Relaxed structures from a DFT study of interstitial N next to interstitial N in HfO2 (P21/c)

They can include metastable forms, forms that only their symmetry keeps from distorting, and reference structures, such as a clean host or a free molecule. Many lattices were held, and may come from another functional. Learned potentials proposed many of the starting structures, and made any amorphous part.

A supercell with the defect (32 Hf, 2 N and 64 O atoms, charge +4), relaxed in HSE06:
98
Lattice="1.7293 0 -10.4475 9.3624 0 5.2101 -5.1136 -10.3633 0.0068" pbc="T T T"
O -1.309 -8.62 -9.659
Hf 0.409 -2.387 -9.402
Hf -2.424 -10.153 -8.985
O -0.8 -6.021 -8.612
O 4.38 -0.843 -8.645
O 1.072 -3.845 -7.957
O 0.942 -8.994 -7.894
O 1.653 -1.369 -7.777
O 1.522 -6.518 -7.714
O 3.394 -4.342 -7.059
O -1.786 -9.521 -7.026
Hf -0.03 -5.369 -6.761
Hf 5.103 -5.417 -6.753
Hf 5.018 -0.21 -6.686
Hf 2.185 -7.976 -6.269
Hf -2.834 -7.927 -6.328
Hf 2.237 -2.855 -6.339
Hf 7.291 -2.813 -6.302
O -1.15 -6.876 -6.004
O 3.907 -6.915 -6.008
O 3.903 -1.743 -6.012
O 5.753 -9.095 -5.377
O 0.592 -3.879 -5.35
O 0.635 -9.121 -5.298
O 5.727 -3.931 -5.326
O 1.083 -1.281 -5.18
O 1.129 -6.418 -5.099
O 6.229 -6.432 -5.135
O 6.203 -1.268 -5.084
O 8.05 -3.449 -4.453
O -2.112 -8.629 -4.395
O 2.918 -3.487 -4.437
O 2.937 -8.674 -4.35
Hf 4.666 -7.55 -4.159
Hf -0.433 -7.547 -4.123
Hf -0.358 -2.498 -4.132
Hf 4.626 -2.401 -4.131
Hf 1.759 -10.222 -3.739
Hf -3.315 -10.118 -3.712
Hf 1.8 -4.994 -3.691
Hf 6.853 -4.946 -3.708
O 3.465 -6.095 -3.388
O -1.614 -6.008 -3.432
O 3.465 -0.881 -3.407
O 8.655 -0.854 -3.381
O 5.355 -9.039 -2.786
O 0.324 -9.035 -2.666
O 0.213 -3.856 -2.742
O 5.254 -3.878 -2.71
O 0.541 -1.328 -2.558
O 0.651 -6.507 -2.481
O 5.788 -6.511 -2.517
O 5.758 -1.357 -2.485
O -2.6 -9.483 -1.817
O 2.479 -4.355 -1.792
O 7.62 -4.214 -1.818
O 2.556 -9.675 -1.566
Hf 9.685 -0.166 -1.624
Hf -0.935 -5.369 -1.532
Hf 4.185 -5.444 -1.529
Hf 4.18 -0.245 -1.512
Hf 1.223 -7.866 -1.092
Hf 6.289 -2.875 -1.112
Hf 1.297 -2.816 -1.101
O 7.96 -1.426 -0.872
O 3.029 -7.008 -0.78
O -2.053 -6.876 -0.787
O 2.977 -1.734 -0.829
N 7.298 -0.236 -0.594
O 5.048 -9.044 -0.18
O 4.846 -3.957 -0.108
O -0.265 -3.945 -0.125
O -0.218 -9.083 -0.044
O 0.273 -6.484 0.127
O 5.381 -6.406 0.095
O 0.23 -1.242 0.074
O 5.179 -1.319 0.166
N 2.929 -10.127 0.58
O 2.014 -3.488 0.78
O 7.198 -3.355 0.766
O 2.267 -8.937 0.858
Hf -1.373 -7.508 1.116
Hf 3.938 -7.488 1.098
Hf 3.699 -2.437 1.104
Hf 0.895 -4.995 1.537
Hf 6.042 -4.919 1.516
Hf 0.543 -10.198 1.61
O 7.671 -0.688 1.552
O 2.608 -6.149 1.804
O 4.469 -9.006 2.471
O 4.439 -3.852 2.503
O 4.973 -6.485 2.697
O 4.872 -1.325 2.773
O 1.572 -9.509 3.367
O 6.762 -4.268 3.375
Hf 8.468 -0.141 3.725
Hf 5.601 -7.963 4.117
O 7.291 -1.689 4.336

A supercell with the defect (32 Hf, 2 N and 64 O atoms, charge +4), relaxed in PBEsol:
98
Lattice="1.7293 0 -10.4475 9.3624 0 5.2101 -5.1136 -10.3633 0.0068" pbc="T T T"
O -1.321 -8.6 -9.64
Hf 0.414 -2.382 -9.397
Hf -2.432 -10.148 -8.984
O 4.394 -0.818 -8.664
O -0.791 -6.004 -8.629
O 0.935 -8.99 -7.888
O 1.063 -3.842 -7.948
O 1.659 -1.374 -7.783
O 1.531 -6.521 -7.723
O -1.8 -9.545 -7.008
O 3.385 -4.36 -7.042
Hf -0.023 -5.373 -6.76
Hf 5.11 -5.423 -6.754
Hf 5.026 -0.215 -6.687
Hf 2.18 -7.982 -6.274
Hf -2.84 -7.929 -6.333
Hf 2.232 -2.86 -6.338
Hf 7.287 -2.82 -6.302
O -1.138 -6.896 -6.023
O 3.916 -6.93 -6.027
O 3.915 -1.763 -6.031
O 5.744 -9.097 -5.365
O 0.625 -9.122 -5.293
O 0.586 -3.884 -5.34
O 5.717 -3.934 -5.319
O 1.091 -1.279 -5.178
O 1.138 -6.414 -5.11
O 6.239 -6.429 -5.142
O 6.212 -1.266 -5.096
O -2.128 -8.609 -4.378
O 2.909 -3.466 -4.419
O 8.041 -3.433 -4.434
O 2.932 -8.663 -4.344
Hf 4.67 -7.544 -4.16
Hf -0.427 -7.545 -4.124
Hf -0.359 -2.49 -4.128
Hf 4.635 -2.395 -4.131
Hf 1.754 -10.216 -3.739
Hf -3.322 -10.117 -3.711
Hf 1.789 -4.986 -3.693
Hf 6.847 -4.94 -3.707
O 3.471 -6.078 -3.406
O -1.603 -5.994 -3.448
O 3.478 -0.86 -3.425
O 8.659 -0.842 -3.385
O 5.35 -9.028 -2.778
O 0.309 -9.037 -2.663
O 0.201 -3.854 -2.729
O 5.241 -3.876 -2.704
O 0.556 -1.326 -2.561
O 0.664 -6.509 -2.494
O 5.795 -6.509 -2.525
O 5.771 -1.358 -2.494
O -2.613 -9.503 -1.799
O 2.467 -4.369 -1.776
O 7.615 -4.225 -1.802
O 2.557 -9.665 -1.583
Hf 9.686 -0.167 -1.618
Hf -0.925 -5.378 -1.53
Hf 4.187 -5.446 -1.529
Hf 4.187 -0.246 -1.513
Hf 1.223 -7.873 -1.095
Hf 6.279 -2.877 -1.109
Hf 1.292 -2.818 -1.1
O 7.966 -1.441 -0.878
O 3.037 -7.018 -0.794
O -2.045 -6.898 -0.805
O 2.993 -1.754 -0.845
N 7.283 -0.243 -0.605
O 5.036 -9.04 -0.172
O 4.832 -3.96 -0.097
O -0.273 -3.95 -0.113
O -0.226 -9.085 -0.045
O 0.279 -6.479 0.117
O 5.396 -6.403 0.084
O 0.239 -1.241 0.07
O 5.191 -1.323 0.158
N 2.944 -10.121 0.591
O 2.002 -3.467 0.799
O 7.19 -3.345 0.78
O 2.261 -8.922 0.865
Hf -1.368 -7.504 1.114
Hf 3.948 -7.486 1.095
Hf 3.705 -2.434 1.109
Hf 0.887 -4.99 1.536
Hf 6.04 -4.917 1.515
Hf 0.541 -10.197 1.604
O 7.67 -0.698 1.569
O 2.613 -6.138 1.788
O 4.456 -9.006 2.48
O 4.432 -3.855 2.512
O 4.986 -6.487 2.691
O 4.877 -1.336 2.764
O 1.568 -9.521 3.372
O 6.757 -4.285 3.392
Hf 8.473 -0.148 3.726
Hf 5.592 -7.968 4.117
O 7.295 -1.701 4.33

A supercell with the defect (32 Hf, 2 N and 64 O atoms, charge +4), relaxed in RPBE:
98
Lattice="1.7293 0 -10.4475 9.3624 0 5.2101 -5.1136 -10.3633 0.0068" pbc="T T T"
O -1.355 -8.553 -9.598
Hf 0.417 -2.391 -9.4
Hf -2.427 -10.151 -8.99
O -0.762 -5.962 -8.67
O 4.434 -0.768 -8.709
O 0.916 -8.981 -7.874
O 1.047 -3.839 -7.939
O 1.678 -1.382 -7.797
O 1.547 -6.525 -7.732
O -1.84 -9.595 -6.962
O 3.356 -4.401 -7.001
Hf -0.022 -5.368 -6.761
Hf 5.112 -5.421 -6.757
Hf 5.021 -0.213 -6.681
Hf 2.177 -7.972 -6.271
Hf -2.84 -7.923 -6.335
Hf 2.232 -2.858 -6.335
Hf 7.285 -2.819 -6.297
O 3.94 -6.965 -6.063
O -1.103 -6.944 -6.068
O 3.949 -1.81 -6.073
O 5.73 -9.099 -5.358
O 0.61 -9.126 -5.282
O 0.568 -3.885 -5.336
O 5.7 -3.94 -5.309
O 6.256 -6.423 -5.152
O 1.109 -1.276 -5.184
O 1.152 -6.405 -5.118
O 6.227 -1.264 -5.103
O 2.876 -3.418 -4.374
O 8.016 -3.398 -4.399
O -2.161 -8.562 -4.33
O 2.911 -8.628 -4.312
Hf 4.672 -7.544 -4.164
Hf -0.426 -7.553 -4.123
Hf -0.366 -2.487 -4.124
Hf 4.637 -2.398 -4.128
Hf 1.759 -10.218 -3.739
Hf -3.325 -10.125 -3.711
Hf 1.784 -4.985 -3.692
Hf 6.844 -4.943 -3.704
O -1.57 -5.953 -3.49
O 3.513 -0.812 -3.47
O 3.498 -6.034 -3.444
O 8.682 -0.82 -3.417
O 5.347 -9.015 -2.78
O 0.293 -9.042 -2.653
O 5.226 -3.869 -2.693
O 0.184 -3.848 -2.718
O 0.572 -1.321 -2.57
O 0.68 -6.516 -2.505
O 5.812 -6.506 -2.532
O 5.79 -1.36 -2.499
O -2.649 -9.551 -1.754
O 7.599 -4.246 -1.766
O 2.435 -4.41 -1.733
O 2.575 -9.655 -1.592
Hf 9.703 -0.165 -1.629
Hf -0.92 -5.378 -1.532
Hf 4.184 -5.44 -1.53
Hf 4.19 -0.238 -1.513
Hf 1.23 -7.876 -1.099
Hf 6.274 -2.87 -1.099
Hf 1.291 -2.81 -1.101
O 3.026 -1.801 -0.893
O 7.991 -1.451 -0.894
O 3.062 -7.048 -0.829
O -2.011 -6.945 -0.85
N 7.287 -0.244 -0.616
O 5.028 -9.042 -0.17
O -0.287 -3.958 -0.106
O 4.814 -3.963 -0.087
O -0.244 -9.087 -0.04
O 0.297 -6.478 0.112
O 5.413 -6.4 0.073
O 0.255 -1.238 0.058
O 5.199 -1.321 0.157
N 2.941 -10.12 0.603
O 1.968 -3.419 0.844
O 7.165 -3.316 0.816
O 2.236 -8.912 0.88
Hf -1.367 -7.505 1.111
Hf 3.953 -7.494 1.086
Hf 3.705 -2.441 1.111
Hf 0.887 -4.996 1.537
Hf 6.043 -4.924 1.516
Hf 0.524 -10.199 1.616
O 7.653 -0.708 1.578
O 2.628 -6.117 1.753
O 4.437 -9.003 2.486
O 4.415 -3.857 2.519
O 5.002 -6.494 2.679
O 4.88 -1.349 2.766
O 1.546 -9.543 3.403
O 6.729 -4.329 3.43
Hf 8.468 -0.145 3.726
Hf 5.59 -7.965 4.115
O 7.316 -1.735 4.298

A supercell with the defect (32 Hf, 2 N and 64 O atoms, charge +4), relaxed in r2SCAN:
98
Lattice="1.7293 0 -10.4475 9.3624 0 5.2101 -5.1136 -10.3633 0.0068" pbc="T T T"
O -1.323 -8.6 -9.638
Hf 0.413 -2.389 -9.399
Hf -2.428 -10.152 -8.985
O 4.394 -0.821 -8.665
O -0.787 -6.002 -8.633
O 0.935 -8.992 -7.889
O 1.062 -3.843 -7.95
O 1.659 -1.371 -7.782
O 1.532 -6.521 -7.722
O -1.801 -9.543 -7.006
O 3.381 -4.361 -7.039
Hf -0.026 -5.368 -6.76
Hf 5.107 -5.418 -6.753
Hf 5.022 -0.211 -6.686
Hf 2.181 -7.974 -6.272
Hf -2.839 -7.925 -6.332
Hf 2.233 -2.855 -6.337
Hf 7.287 -2.815 -6.302
O -1.135 -6.897 -6.026
O 3.917 -6.931 -6.027
O 3.917 -1.764 -6.033
O 5.744 -9.096 -5.368
O 0.625 -9.121 -5.293
O 0.583 -3.882 -5.343
O 5.716 -3.934 -5.32
O 1.09 -1.277 -5.18
O 1.139 -6.414 -5.108
O 6.241 -6.43 -5.142
O 6.212 -1.268 -5.093
O -2.13 -8.607 -4.374
O 2.904 -3.463 -4.415
O 8.039 -3.433 -4.434
O 2.929 -8.66 -4.337
Hf 4.669 -7.549 -4.159
Hf -0.429 -7.549 -4.124
Hf -0.362 -2.493 -4.126
Hf 4.632 -2.4 -4.13
Hf 1.756 -10.22 -3.739
Hf -3.32 -10.122 -3.711
Hf 1.792 -4.991 -3.692
Hf 6.85 -4.945 -3.708
O -1.6 -5.991 -3.451
O 3.477 -6.074 -3.408
O 3.481 -0.858 -3.428
O 8.66 -0.845 -3.391
O 5.35 -9.03 -2.782
O 0.308 -9.038 -2.662
O 0.201 -3.854 -2.731
O 5.243 -3.875 -2.704
O 0.557 -1.325 -2.562
O 0.664 -6.509 -2.493
O 5.798 -6.509 -2.524
O 5.772 -1.357 -2.49
O -2.617 -9.505 -1.795
O 2.465 -4.372 -1.773
O 7.613 -4.224 -1.8
O 2.562 -9.662 -1.584
Hf 9.685 -0.165 -1.623
Hf -0.927 -5.372 -1.532
Hf 4.187 -5.441 -1.53
Hf 4.185 -0.242 -1.512
Hf 1.226 -7.87 -1.097
Hf 6.282 -2.872 -1.106
Hf 1.294 -2.814 -1.1
O 7.973 -1.443 -0.879
O 3.041 -7.02 -0.799
O -2.039 -6.9 -0.808
O 2.995 -1.756 -0.85
N 7.286 -0.242 -0.604
O 5.037 -9.041 -0.176
O 4.832 -3.959 -0.099
O -0.274 -3.949 -0.116
O -0.225 -9.086 -0.044
O 0.282 -6.481 0.119
O 5.395 -6.404 0.086
O 0.24 -1.242 0.07
O 5.19 -1.322 0.163
N 2.941 -10.122 0.59
O 2 -3.467 0.802
O 7.186 -3.343 0.785
O 2.254 -8.92 0.865
Hf -1.368 -7.508 1.114
Hf 3.945 -7.491 1.093
Hf 3.703 -2.438 1.108
Hf 0.89 -4.996 1.536
Hf 6.04 -4.922 1.516
Hf 0.542 -10.198 1.609
O 7.665 -0.701 1.57
O 2.614 -6.139 1.786
O 4.455 -9.006 2.476
O 4.429 -3.854 2.51
O 4.984 -6.488 2.69
O 4.877 -1.333 2.768
O 1.567 -9.518 3.377
O 6.75 -4.29 3.395
Hf 8.471 -0.143 3.725
Hf 5.595 -7.963 4.117
O 7.298 -1.703 4.323
